Relaxed point defects in Bi2Ge2Te5 (P-3m1)

Each is one defect in a periodic cell, named by the atoms that it adds and removes. Nearby atoms may have rearranged, and its site needn't be the most stable one. Unless it was free, the lattice is the bulk crystal's, which may come from another functional.

One Te vacancy (Bi14Ge14Te34, charge +2), loosely relaxed in r2SCAN+rVV10:
62
Lattice="8.606 7.4531 0 -2.1515 11.1796 0 0 0 17.4294" pbc="T T T"
Te 2.134 3.735 0.013
Te 4.313 7.436 0.031
Te -0.009 7.456 0.027
Te 8.591 7.455 0.025
Te 2.165 11.166 0.036
Te 6.448 11.201 0.013
Te 4.303 14.911 0.041
Ge 6.56 6.325 1.57
Ge 6.486 13.554 1.566
Ge 2.041 13.705 1.571
Ge 0.019 2.487 1.723
Ge 2.114 6.267 1.671
Ge 4.264 9.872 1.698
Ge 0.088 9.952 1.676
Te 0.019 4.985 3.343
Te 6.463 8.673 3.34
Te 0.036 12.399 3.331
Te 4.264 4.89 3.443
Te 2.17 8.675 3.364
Te 4.351 12.402 3.423
Te 6.469 16.204 3.465
Bi 2.272 3.781 5.313
Bi 6.376 11.246 5.284
Bi 6.476 18.503 5.326
Bi 0.045 7.411 5.532
Bi 4.341 7.494 5.512
Bi 2.12 11.169 5.514
Bi 4.322 14.896 5.553
Te 2.218 6.162 7.23
Te 6.519 6.228 7.233
Te -0.011 9.927 7.238
Te 4.361 9.962 7.219
Te 6.515 13.593 7.241
Te 2.138 13.664 7.238
Te -0.04 4.947 10.213
Te 4.259 4.986 10.218
Te 2.112 8.704 10.199
Te 6.439 8.722 10.213
Te -0.087 12.449 10.206
Te 4.257 12.427 10.215
Te 6.425 16.15 10.21
Bi 0.002 7.457 11.941
Bi 4.292 14.9 11.909
Bi 2.137 3.729 11.983
Bi 4.278 7.46 11.968
Bi 8.583 7.453 11.962
Bi 2.125 11.168 11.953
Bi 6.444 11.183 11.973
Te -0.011 2.486 14.12
Te 2.134 6.222 14.111
Te 6.415 6.214 14.112
Te -0.016 9.945 14.111
Te 4.267 9.957 14.111
Te 2.144 13.676 14.104
Te 6.428 13.696 14.105
Ge -0.062 4.984 15.692
Ge 4.284 4.965 15.722
Ge 6.452 8.612 15.685
Ge 2.145 8.725 15.692
Ge 4.351 12.437 15.728
Ge 0.067 12.478 15.662
Ge 6.443 16.154 15.724

One Te vacancy (Bi14Ge14Te34, charge -2), relaxed in r2SCAN+rVV10:
62
Lattice="8.606 7.4531 0 -2.1515 11.1796 0 0 0 17.4294" pbc="T T T"
Ge -0.057 2.496 1.703
Ge 2.264 6.172 1.697
Ge -0.044 9.8 1.708
Ge 6.58 13.728 1.743
Ge 6.399 6.061 1.794
Ge 4.399 9.864 1.778
Ge 2.291 13.667 1.763
Te -0.003 5.053 3.247
Te 4.306 4.974 3.329
Te 2.175 8.701 3.312
Te 6.472 8.686 3.302
Te 4.323 12.475 3.321
Te 6.449 16.107 3.264
Te -0.075 12.614 3.485
Bi 6.769 11.11 5.429
Bi 0.124 7.418 5.528
Bi 2.302 11.236 5.461
Bi 4.298 7.401 5.557
Bi 4.326 14.879 5.553
Bi -2.013 11.229 5.662
Bi 1.279 2.905 6.01
Te 4.523 9.985 7.148
Te 2.183 6.148 7.214
Te 0.142 9.943 7.25
Te 2.21 13.646 7.202
Te 6.54 13.599 7.167
Te 6.454 6.234 7.315
Te -0.081 12.507 10.125
Te -0.051 4.996 10.156
Te 4.25 5.012 10.17
Te 2.126 8.761 10.166
Te 6.414 8.757 10.152
Te 4.255 12.485 10.178
Te 6.394 16.194 10.153
Bi 2.145 3.737 11.946
Bi -0.016 7.463 11.944
Bi 2.129 11.2 11.906
Bi 6.45 11.192 11.937
Bi 6.446 18.621 11.92
Bi 4.287 7.467 11.951
Bi 4.278 14.91 12.004
Te -0.062 2.537 14.021
Te 2.12 6.297 14.01
Te 6.421 6.277 14.029
Te -0.056 9.976 14.015
Te 4.237 9.992 14.019
Te 2.116 13.742 14.006
Te 6.442 13.759 14.039
Ge 0.052 4.849 15.702
Ge 2.237 8.694 15.739
Ge 6.487 16.16 15.696
Ge 4.328 4.921 15.75
Ge 6.496 8.715 15.758
Ge 0.001 12.342 15.827
Ge 4.248 12.371 15.755
Te 6.427 11.187 17.345
Te 0.026 0.075 17.394
Te 2.123 3.776 17.369
Te 4.273 7.508 17.371
Te -0.034 7.557 17.408
Te 2.131 11.237 17.376
Te 4.23 14.937 17.369

One Te vacancy (Bi14Ge14Te34, charge -1, atomic moments summing to 0.7 μB), relaxed in r2SCAN+rVV10:
62
Lattice="8.606 7.4531 0 -2.1515 11.1796 0 0 0 17.4294" pbc="T T T"
Te -0.029 7.494 0
Ge -0.013 2.466 1.671
Ge 2.216 6.183 1.686
Ge -0.016 9.826 1.684
Ge 4.344 9.904 1.743
Ge 2.295 13.645 1.727
Ge 6.385 6.12 1.779
Ge 6.491 13.734 1.752
Te 0.021 4.997 3.311
Te 4.299 4.96 3.342
Te 2.164 8.684 3.324
Te 6.459 8.676 3.324
Te 0.034 12.434 3.296
Te 4.353 12.44 3.35
Te 6.446 16.153 3.352
Bi 2.246 11.178 5.436
Bi 0.17 0.281 5.503
Bi 0.032 7.44 5.497
Bi 4.3 7.384 5.507
Bi 6.682 11.103 5.509
Bi 4.3 14.918 5.491
Bi 1.727 3.318 5.569
Te 2.092 13.661 7.146
Te 2.134 6.093 7.164
Te 6.545 6.282 7.188
Te 4.416 9.938 7.168
Te 0.062 9.982 7.18
Te 6.489 13.62 7.188
Te -0.05 4.971 10.212
Te 4.262 5 10.208
Te 2.105 8.716 10.194
Te 6.428 8.757 10.184
Te -0.089 12.487 10.177
Te 4.245 12.471 10.2
Te 6.401 16.173 10.197
Bi 8.589 7.446 11.946
Bi 2.133 11.185 11.927
Bi 2.156 3.735 11.978
Bi -0.03 7.462 11.973
Bi 4.291 7.458 11.968
Bi 6.443 11.188 11.971
Bi 4.276 14.905 12.005
Te -0.042 2.521 14.056
Te 2.122 6.263 14.069
Te 6.429 6.252 14.065
Te -0.032 9.986 14.067
Te 4.251 9.964 14.069
Te 2.138 13.703 14.063
Te 6.431 13.713 14.081
Ge 0.028 4.883 15.726
Ge 4.316 4.947 15.726
Ge 2.191 8.686 15.742
Ge 6.484 16.149 15.716
Ge 6.477 8.706 15.764
Ge -0.007 12.367 15.821
Ge 4.284 12.386 15.755
Te 0.016 0.037 17.417
Te 2.145 3.763 17.406
Te 4.29 7.48 17.409
Te 2.135 11.205 17.423
Te 6.442 11.187 17.405
Te 4.292 14.92 17.412

One Bi vacancy (Bi13Ge14Te35, charge -3), loosely relaxed in r2SCAN+rVV10:
62
Lattice="8.606 7.4531 0 -2.1515 11.1796 0 0 0 17.4294" pbc="T T T"
Ge -0.019 2.484 1.736
Ge 2.16 6.205 1.72
Ge 6.438 6.2 1.741
Ge -0.003 9.937 1.753
Ge 4.465 9.93 1.823
Ge 2.069 13.529 1.794
Ge 6.395 13.788 1.807
Te 0.017 4.96 3.319
Te 4.335 4.955 3.318
Te 2.18 8.684 3.322
Te 6.526 8.675 3.337
Te 0.005 12.39 3.333
Te 4.335 12.419 3.313
Te 6.459 16.171 3.336
Bi 2.058 3.668 5.519
Bi 4.417 7.373 5.535
Bi 0.021 7.58 5.524
Bi 2.091 11.133 5.514
Bi 6.552 11.13 5.536
Bi 4.326 15.008 5.555
Te 0.028 2.351 7.095
Te -0.042 9.996 7.14
Te 2.196 6.208 7.198
Te 6.555 6.226 7.192
Te 4.357 9.92 7.206
Te 2.167 13.636 7.207
Te 6.502 13.682 7.219
Te -0.026 4.986 10.193
Te 4.264 4.98 10.19
Te 2.111 8.712 10.185
Te 6.431 8.713 10.182
Te -0.038 12.448 10.203
Te 4.272 12.439 10.191
Te 6.418 16.177 10.184
Bi 4.284 7.465 11.945
Bi 2.157 3.744 11.97
Bi -0.02 7.448 11.953
Bi 8.599 7.46 11.973
Bi 2.131 11.179 11.969
Bi 6.441 11.18 11.983
Bi 4.293 14.912 11.974
Te -0.021 2.505 14.03
Te 2.138 6.232 14.041
Te 6.444 6.215 14.018
Te 0.003 9.97 14.017
Te 4.3 9.95 14.036
Te 2.15 13.68 14.032
Te 6.446 13.676 14.028
Ge 4.303 4.981 15.749
Ge 6.465 8.741 15.75
Ge 0.012 4.957 15.765
Ge 2.13 8.669 15.779
Ge 0.024 12.381 15.771
Ge 4.29 12.417 15.761
Ge 6.405 16.132 15.763
Te 2.159 3.743 17.383
Te 4.302 7.444 17.385
Te 0.015 7.457 17.382
Te -2.132 11.174 17.386
Te 2.142 11.196 17.379
Te 6.456 11.153 17.376
Te 4.337 14.927 17.366

One Ge vacancy (Bi14Ge13Te35, charge -2), relaxed in r2SCAN+rVV10:
62
Lattice="8.606 7.4531 0 -2.1515 11.1796 0 0 0 17.4294" pbc="T T T"
Te 2.18 3.73 0.002
Te 6.462 11.187 0.004
Te 6.454 18.61 0
Ge 2.084 6.176 1.702
Ge 6.48 6.235 1.698
Ge 4.346 9.881 1.695
Ge 0.009 9.978 1.704
Ge 2.133 13.687 1.698
Ge 6.478 13.658 1.705
Te 4.308 4.95 3.323
Te 0.016 4.974 3.335
Te 2.169 8.687 3.326
Te 6.453 8.685 3.336
Te 0.014 12.422 3.331
Te 4.337 12.423 3.322
Te 6.475 16.155 3.328
Bi 2.083 11.203 5.35
Bi 0.042 7.371 5.394
Bi 4.386 7.508 5.384
Bi -2.111 11.18 5.434
Bi 6.444 11.17 5.423
Bi 4.314 14.897 5.424
Bi 2.168 3.752 5.455
Te 0.028 2.477 7.175
Te 2.197 6.198 7.203
Te 6.503 6.194 7.18
Te 0.047 9.939 7.174
Te 4.346 9.934 7.176
Te 2.195 13.65 7.177
Te 6.49 13.651 7.187
Te -0.042 4.98 10.218
Te 4.266 4.983 10.216
Te 2.105 8.724 10.198
Te 6.424 8.698 10.225
Te 4.275 12.444 10.234
Te -0.031 12.455 10.221
Te 6.419 16.163 10.233
Bi 2.157 3.716 12.007
Bi -0.006 7.444 11.984
Bi 4.296 7.463 11.969
Bi 8.569 7.452 12.02
Bi 2.117 11.185 11.986
Bi 6.456 11.205 11.998
Bi 4.283 14.911 12.004
Te 6.454 6.256 14.049
Te 0.001 2.497 14.087
Te 2.124 6.234 14.083
Te 4.286 9.941 14.077
Te 0 9.961 14.071
Te 6.448 13.648 14.053
Te 2.113 13.686 14.067
Ge -0.031 4.981 15.737
Ge 2.164 8.707 15.749
Ge 6.439 8.694 15.745
Ge 4.187 4.866 15.812
Ge 0.015 12.415 15.764
Ge 4.451 12.368 15.836
Ge 6.413 16.29 15.818
Te 0.002 7.453 17.418
Te 4.318 7.47 17.422
Te 2.15 11.179 17.419
Te 4.314 14.914 17.415

One interstitial Te atom (Bi14Ge14Te36, charge -2), loosely relaxed in r2SCAN+rVV10:
64
Lattice="8.606 7.4531 0 -2.1515 11.1796 0 0 0 17.4294" pbc="T T T"
Te 4.288 7.453 0.006
Ge 0.065 2.529 1.626
Ge 4.385 10.025 1.612
Ge 0.066 10.076 1.598
Ge 2.154 13.727 1.641
Ge 6.407 6.241 1.735
Ge 2.185 6.28 1.672
Ge 6.616 13.731 1.684
Te 4.365 12.544 3.124
Te 2.203 8.756 3.249
Te 0.019 12.409 3.212
Te 6.686 16.214 3.193
Te 0.021 4.814 3.296
Te 4.248 4.919 3.334
Te 6.491 8.584 3.31
Bi 0.191 7.289 5.247
Bi 4.575 15.101 5.152
Bi 6.318 11.13 5.337
Bi 2.371 11.355 5.267
Bi 4.288 7.427 5.385
Bi -2.025 11.217 5.588
Bi 2.277 3.447 5.753
Te 6.574 13.634 6.972
Te 2.766 13.875 7.043
Te 6.413 6.21 7.094
Te 4.212 9.917 7.147
Te -0.419 2.582 7.222
Te 2.23 6.083 7.171
Te -0.63 9.016 7.449
Te 0.4 11.808 7.352
Te -0.078 5.015 10.213
Te 4.229 4.965 10.248
Te 2.058 8.726 10.199
Te 6.389 8.671 10.233
Te 4.217 12.437 10.22
Te 6.291 16.184 10.353
Te -0.187 12.493 10.473
Bi 6.406 11.214 11.943
Bi -0.063 7.497 12
Bi 4.248 7.51 11.981
Bi 2.109 11.188 12.032
Bi 2.104 3.847 12.093
Bi 4.206 14.914 12.073
Bi 8.491 7.482 12.183
Te -0.074 2.519 14.111
Te 6.348 6.18 14.114
Te 2.117 6.271 14.114
Te -0.036 9.955 14.095
Te 4.27 9.95 14.057
Te 2.06 13.67 14.108
Te 6.432 13.66 14.064
Ge 0.023 5.088 15.728
Ge 2.194 8.786 15.747
Ge -0.04 12.493 15.748
Ge 4.306 4.998 15.754
Ge 6.461 8.764 15.778
Ge 4.324 12.497 15.789
Ge 6.425 16.186 15.774
Te 2.118 3.74 17.403
Te 8.563 7.425 17.376
Te 0.023 7.464 17.368
Te 2.192 11.207 17.356
Te 6.458 11.178 17.37
Te 4.298 14.902 17.371

One interstitial Bi atom (Bi15Ge14Te35, charge +3), relaxed in r2SCAN+rVV10:
64
Lattice="8.606 7.4531 0 -2.1515 11.1796 0 0 0 17.4294" pbc="T T T"
Te 2.152 3.742 0.01
Te -0.001 7.443 0.016
Te 4.308 7.444 0.005
Ge 4.168 9.878 1.64
Ge 6.557 13.622 1.625
Ge 2.167 13.773 1.613
Ge -0.014 2.469 1.683
Ge 2.137 6.212 1.675
Ge 6.501 6.189 1.65
Ge -0.007 9.948 1.661
Te 0.024 4.941 3.308
Te 4.351 4.968 3.299
Te 2.141 8.689 3.312
Te 6.447 8.681 3.261
Te 0.037 12.421 3.264
Te 4.319 12.387 3.299
Te 6.487 16.107 3.269
Bi -2.123 11.188 5.076
Bi 4.34 14.797 5.328
Bi 2.307 3.772 5.36
Bi -0.033 7.308 5.413
Bi 4.23 7.547 5.385
Bi 2.218 11.249 5.355
Bi 6.372 11.172 5.353
Te 0.071 2.54 7.022
Te 6.44 6.151 7.017
Te 0.083 9.876 7.054
Te 2.201 6.194 7.178
Te 4.31 9.947 7.192
Te 6.464 13.604 7.188
Te 2.217 13.659 7.183
Bi 0.001 0 8.714
Te -0.011 5.033 10.24
Te 4.238 4.975 10.246
Te 2.144 8.69 10.236
Te 4.253 12.442 10.25
Te 6.372 8.759 10.372
Te 0.016 12.484 10.409
Te 6.384 16.095 10.406
Bi 2.223 11.09 12.042
Bi 6.487 11.328 12.013
Bi 2.114 3.84 12.1
Bi 4.237 7.387 12.072
Bi 0.082 7.464 12.075
Bi 4.147 14.864 12.069
Bi 8.577 7.447 12.355
Te 2.135 6.248 14.13
Te 4.313 9.946 14.114
Te 2.103 13.667 14.127
Te 6.43 13.692 14.12
Te -0.034 2.527 14.159
Te 6.419 6.213 14.163
Te 0.008 9.953 14.165
Ge 6.466 16.167 15.743
Ge 4.286 4.863 15.815
Ge -0.102 5.018 15.803
Ge 6.458 8.693 15.766
Ge 2.288 8.759 15.788
Ge -0.047 12.447 15.778
Ge 4.315 12.424 15.752
Te 0 0.002 17.427
Te 2.147 11.19 17.422
Te 6.455 11.192 17.411
Te 4.302 14.893 17.417

One interstitial Ge atom (Bi14Ge15Te35, charge +4), loosely relaxed in r2SCAN+rVV10:
64
Lattice="8.606 7.4531 0 -2.1515 11.1796 0 0 0 17.4294" pbc="T T T"
Te 2.136 3.75 0.026
Te -0.022 7.45 0.037
Te 4.295 7.431 0.022
Te 2.176 11.175 0.045
Te 6.437 11.173 0.032
Te 4.309 14.892 0.029
Te 6.458 18.608 0.024
Ge 2.178 6.224 1.611
Ge 6.443 6.276 1.58
Ge 4.295 9.907 1.598
Ge 6.452 13.682 1.559
Ge -0.064 2.32 1.702
Ge 0.198 9.976 1.654
Ge 2.05 13.811 1.666
Te 4.302 4.962 3.33
Te 6.464 8.633 3.341
Te 2.185 8.658 3.347
Te 0.004 12.399 3.33
Te 4.268 12.4 3.344
Te 0.034 4.921 3.354
Te 6.48 16.121 3.365
Bi 6.295 11.24 5.229
Bi 4.471 15.009 5.245
Bi 2.211 3.812 5.292
Bi 0.031 7.262 5.277
Bi 8.552 7.428 5.328
Bi 2.207 11.09 5.311
Bi 4.315 7.436 5.579
Te 6.474 13.606 7.121
Te 0.051 2.47 7.199
Te 2.163 6.16 7.211
Te 6.52 6.165 7.201
Te 0.024 9.891 7.217
Te 4.361 9.949 7.188
Te 2.181 13.592 7.233
Ge 0.022 12.392 8.044
Te -0.015 5.01 10.232
Te 4.249 5.005 10.231
Te 2.136 8.724 10.227
Te 6.412 8.686 10.232
Te 4.272 12.398 10.24
Te 6.382 16.143 10.217
Te -0.051 12.493 10.607
Bi -0.023 7.518 11.912
Bi 6.482 11.185 11.933
Bi 4.26 14.874 11.937
Bi 4.295 7.482 11.991
Bi 2.158 3.996 12.111
Bi 8.39 7.334 12.098
Bi 2.288 11.092 12.118
Te -0.012 2.49 14.135
Te 6.407 6.192 14.131
Te -0.016 9.96 14.144
Te 4.319 9.951 14.14
Te 2.131 13.667 14.134
Te 6.44 13.682 14.097
Te 2.102 6.285 14.17
Ge -0.01 12.441 15.648
Ge -0.057 4.995 15.713
Ge 2.16 8.872 15.745
Ge 4.386 12.51 15.693
Ge 6.449 16.099 15.713
Ge 4.157 4.911 15.765
Ge 6.581 8.655 15.751

One interstitial Ge atom (Bi14Ge15Te35, charge +3, atomic moments summing to 0.6 μB), relaxed in r2SCAN+rVV10:
64
Lattice="8.606 7.4531 0 -2.1515 11.1796 0 0 0 17.4294" pbc="T T T"
Te 2.134 3.731 0.019
Te -0.024 7.44 0.02
Te 4.302 7.43 0.018
Te 2.17 11.167 0.033
Te 6.442 11.165 0.014
Te 4.295 14.894 0.021
Te 6.453 18.611 0.014
Ge 2.178 6.231 1.612
Ge 6.459 6.264 1.603
Ge 4.3 9.934 1.607
Ge 0.166 9.978 1.647
Ge 6.455 13.689 1.575
Ge -0.069 2.362 1.709
Ge 2.073 13.789 1.673
Te 0.018 4.912 3.324
Te 4.311 4.958 3.321
Te 6.46 8.637 3.335
Te 2.188 8.651 3.325
Te -0.003 12.391 3.322
Te 4.282 12.404 3.327
Te 6.484 16.114 3.338
Bi 2.2 3.802 5.304
Bi 0.038 7.286 5.286
Bi 8.566 7.422 5.341
Bi 2.201 11.108 5.311
Bi 6.322 11.241 5.26
Bi 4.457 14.995 5.282
Bi 4.317 7.445 5.556
Te 6.49 13.614 7.12
Te 0.008 2.477 7.163
Te 2.169 6.163 7.195
Te 6.512 6.169 7.19
Te 0.027 9.837 7.164
Te 4.346 9.945 7.18
Te 2.243 13.632 7.16
Ge 0.043 12.395 8.045
Te -0.015 5 10.228
Te 4.25 4.994 10.225
Te 2.128 8.732 10.226
Te 6.422 8.687 10.239
Te 4.259 12.403 10.236
Te 6.393 16.162 10.215
Te -0.083 12.466 10.653
Bi -0.023 7.516 11.924
Bi 6.475 11.191 11.943
Bi 4.271 14.886 11.94
Bi 4.29 7.481 11.99
Bi 2.162 3.974 12.121
Bi 8.39 7.34 12.147
Bi 2.277 11.105 12.132
Te -0.015 2.481 14.127
Te -0.02 9.949 14.142
Te 4.321 9.938 14.143
Te 2.137 13.67 14.132
Te 6.435 13.681 14.102
Te 6.38 6.183 14.151
Te 2.101 6.279 14.171
Ge -0.043 5.004 15.727
Ge -0.001 12.452 15.666
Ge 4.38 12.503 15.707
Ge 6.446 16.114 15.733
Ge 4.174 4.935 15.778
Ge 6.557 8.667 15.766
Ge 2.17 8.847 15.761

Bi in place of one Te atom (Bi15Ge14Te34, charge -1), loosely relaxed in r2SCAN+rVV10:
63
Lattice="8.606 7.4531 0 -2.1515 11.1796 0 0 0 17.4294" pbc="T T T"
Ge -0.002 2.477 1.684
Ge 2.132 6.169 1.699
Ge 6.389 6.185 1.733
Ge 4.337 9.941 1.697
Ge -0.036 9.964 1.699
Ge 2.191 13.618 1.736
Ge 6.465 13.705 1.737
Te 0.02 4.946 3.319
Te 4.338 4.978 3.295
Te 2.173 8.688 3.319
Te 6.479 8.691 3.322
Te 0.005 12.409 3.326
Te 4.312 12.417 3.299
Te 6.469 16.125 3.296
Bi 4.312 7.441 5.413
Bi 0.001 7.46 5.407
Bi 2.173 11.183 5.413
Bi 4.314 14.904 5.432
Bi 0.011 0.097 5.582
Bi 2.073 3.676 5.601
Bi 6.542 11.118 5.597
Te 2.192 6.226 7.192
Te 6.477 6.187 7.205
Te 0.061 9.918 7.187
Te 4.315 9.913 7.201
Te 2.213 13.642 7.196
Te 6.493 13.675 7.196
Bi 0.038 2.469 7.505
Te -0.025 5.008 10.196
Te 4.268 4.985 10.208
Te 2.112 8.707 10.221
Te 6.402 8.709 10.201
Te -0.025 12.435 10.202
Te 4.274 12.443 10.199
Te 6.421 16.169 10.206
Bi 2.138 3.722 11.97
Bi 4.279 7.442 11.984
Bi -0.02 7.466 11.991
Bi 8.588 7.453 11.972
Bi 2.161 11.176 11.98
Bi 6.449 11.18 11.964
Bi 4.292 14.908 11.985
Te -0.017 2.505 14.046
Te 2.14 6.228 14.049
Te -0.016 9.956 14.045
Te 6.45 6.225 14.051
Te 4.301 9.959 14.053
Te 2.143 13.688 14.052
Te 6.443 13.674 14.055
Ge 0.007 4.959 15.748
Ge 4.305 4.955 15.742
Ge 6.448 8.717 15.746
Ge 4.283 12.422 15.742
Ge 6.445 16.135 15.738
Ge 2.152 8.677 15.751
Ge -0.023 12.393 15.753
Te 2.151 3.731 17.396
Te 0.007 7.452 17.395
Te 4.302 7.47 17.39
Te -2.128 11.188 17.387
Te 2.149 11.186 17.392
Te 6.461 11.168 17.396
Te 4.302 14.911 17.394

Bi in place of one Ge atom (Bi15Ge13Te35, charge +1), relaxed in r2SCAN+rVV10:
63
Lattice="8.606 7.4531 0 -2.1515 11.1796 0 0 0 17.4294" pbc="T T T"
Bi 0 2.482 1.681
Ge 2.169 6.246 1.686
Ge 6.438 6.172 1.701
Ge 0.014 9.896 1.695
Ge 4.249 9.95 1.686
Ge 2.194 13.666 1.696
Ge 6.428 13.7 1.69
Te 4.323 12.411 3.35
Te 6.48 16.141 3.35
Te 4.321 4.961 3.352
Te 0.02 5.061 3.415
Te 6.382 8.633 3.412
Te 2.172 8.685 3.364
Te 0.102 12.368 3.409
Bi 4.312 14.908 5.445
Bi 2.165 3.722 5.476
Bi 4.276 7.416 5.532
Bi 0.002 7.503 5.527
Bi -2.147 11.182 5.471
Bi 2.21 11.161 5.524
Bi 6.466 11.183 5.473
Te 0.035 2.476 7.228
Te 6.497 6.187 7.232
Te 2.204 13.659 7.229
Te 6.478 13.657 7.23
Te 2.154 6.184 7.266
Te 4.37 9.915 7.261
Te 0.038 9.965 7.26
Te -0.049 4.982 10.202
Te 4.266 4.985 10.203
Te 2.115 8.707 10.205
Te 6.435 8.7 10.198
Te 4.268 12.436 10.198
Te -0.028 12.455 10.205
Te 6.426 16.164 10.204
Bi 4.297 7.456 11.949
Bi -2.139 11.187 11.947
Bi 6.437 11.158 11.944
Bi 4.291 14.906 11.943
Bi 2.126 3.744 11.951
Bi -0.014 7.448 11.958
Bi 2.141 11.184 11.955
Te -0.013 2.504 14.072
Te 2.145 6.234 14.071
Te 6.458 6.235 14.058
Te -0.012 9.95 14.071
Te 4.286 9.956 14.071
Te 2.126 13.694 14.062
Te 6.436 13.661 14.06
Ge 0.009 4.975 15.7
Ge 4.353 5.03 15.665
Ge 2.156 8.689 15.734
Ge 6.433 8.699 15.699
Ge -0.012 12.406 15.694
Ge 4.225 12.435 15.675
Ge 6.468 16.075 15.672
Te 2.219 3.769 17.387
Te 0.007 7.456 17.422
Te 4.31 7.462 17.42
Te 2.15 11.186 17.422
Te 6.392 11.219 17.38
Te 4.305 14.911 17.417
Te 6.462 18.561 17.379

Ge in place of one Te atom (Bi14Ge15Te34, charge -2), loosely relaxed in r2SCAN+rVV10:
63
Lattice="8.606 7.4531 0 -2.1515 11.1796 0 0 0 17.4294" pbc="T T T"
Ge -0.015 2.477 1.686
Ge 2.128 6.138 1.715
Ge -0.059 9.978 1.723
Ge 4.372 9.951 1.724
Ge 6.365 6.173 1.761
Ge 2.207 13.6 1.776
Ge 6.478 13.727 1.776
Te 0.021 4.958 3.315
Te 4.333 4.958 3.305
Te 2.177 8.685 3.323
Te 6.47 8.687 3.318
Te 0.012 12.405 3.325
Te 4.335 12.428 3.315
Te 6.457 16.139 3.308
Bi 4.295 7.418 5.438
Bi -0.003 7.483 5.426
Bi 2.2 11.178 5.422
Bi 4.317 14.905 5.474
Bi 0.014 0.247 5.711
Bi 1.947 3.598 5.713
Bi 6.666 11.037 5.722
Te 2.167 6.215 7.199
Te 6.481 6.197 7.218
Te 0.072 9.944 7.19
Te 4.332 9.897 7.214
Te 2.203 13.635 7.2
Te 6.505 13.668 7.205
Ge 0.041 2.47 7.459
Te -0.05 12.452 10.147
Te -0.027 4.985 10.158
Te 4.269 4.986 10.192
Te 2.108 8.707 10.205
Te 6.424 8.716 10.161
Te 4.275 12.444 10.182
Te 6.417 16.17 10.191
Bi 2.131 3.725 11.95
Bi 4.301 7.464 11.948
Bi 8.593 7.458 11.946
Bi 2.128 11.193 11.932
Bi 6.447 11.177 11.947
Bi -0.022 7.438 11.963
Bi 4.289 14.907 11.984
Te -0.018 2.503 14.023
Te 2.139 6.233 14.026
Te 6.451 6.226 14.024
Te -0.015 9.957 14.015
Te 4.294 9.963 14.025
Te 2.147 13.689 14.029
Te 6.441 13.672 14.031
Ge 0.033 4.969 15.743
Ge 4.316 4.955 15.742
Ge 6.426 8.733 15.734
Ge 4.268 12.424 15.743
Ge 6.442 16.126 15.737
Ge 2.15 8.681 15.752
Ge -0.026 12.366 15.752
Te 2.155 3.734 17.382
Te 0.009 7.449 17.379
Te 4.305 7.477 17.375
Te -2.12 11.186 17.371
Te 2.143 11.189 17.381
Te 6.46 11.165 17.383
Te 4.304 14.912 17.375

Ge in place of one Te atom (Bi14Ge15Te34, charge -1, atomic moments summing to 0.6 μB), relaxed in r2SCAN+rVV10:
63
Lattice="8.606 7.4531 0 -2.1515 11.1796 0 0 0 17.4294" pbc="T T T"
Ge -0.026 2.471 1.674
Ge 2.101 6.139 1.704
Ge 4.385 9.936 1.718
Ge -0.057 9.992 1.722
Ge 6.353 6.177 1.76
Ge 2.201 13.6 1.773
Ge 6.481 13.715 1.783
Te 0.017 4.963 3.325
Te 4.331 4.955 3.32
Te 2.18 8.691 3.33
Te 6.481 8.681 3.32
Te 0.022 12.419 3.332
Te 4.346 12.415 3.328
Te 6.459 16.155 3.318
Bi 4.304 7.442 5.429
Bi 0.001 7.47 5.404
Bi 2.187 11.175 5.418
Bi 4.32 14.909 5.452
Bi 2.013 3.637 5.72
Bi 6.635 11.053 5.741
Bi 0.028 0.192 5.757
Te 2.181 6.238 7.209
Te 6.482 6.193 7.232
Te 0.074 9.929 7.222
Te 4.323 9.916 7.238
Te 2.209 13.654 7.22
Te 6.499 13.663 7.208
Ge 0.069 2.486 7.41
Te -0.025 4.96 10.144
Te 6.417 8.717 10.149
Te -0.074 12.463 10.119
Te 4.276 4.993 10.2
Te 2.107 8.708 10.191
Te 4.264 12.441 10.187
Te 6.422 16.153 10.19
Bi 2.129 3.725 11.934
Bi -0.027 7.429 11.948
Bi 8.586 7.455 11.929
Bi 2.116 11.19 11.918
Bi 6.447 11.169 11.941
Bi 4.292 7.458 11.952
Bi 4.286 14.9 11.986
Te -0.008 2.495 14.019
Te 2.14 6.224 14.027
Te 6.45 6.233 14.032
Te -0.01 9.944 14.018
Te 4.284 9.98 14.026
Te 2.144 13.692 14.024
Te 6.444 13.677 14.036
Ge 4.312 4.948 15.74
Ge 0.034 4.966 15.738
Ge 2.15 8.68 15.743
Ge 6.418 8.728 15.726
Ge 4.26 12.429 15.74
Ge 6.438 16.117 15.732
Ge -0.022 12.353 15.753
Te 2.151 3.731 17.391
Te 0.012 7.451 17.384
Te 4.312 7.471 17.382
Te -2.118 11.197 17.379
Te 2.146 11.182 17.386
Te 6.453 11.175 17.386
Te 4.304 14.925 17.376
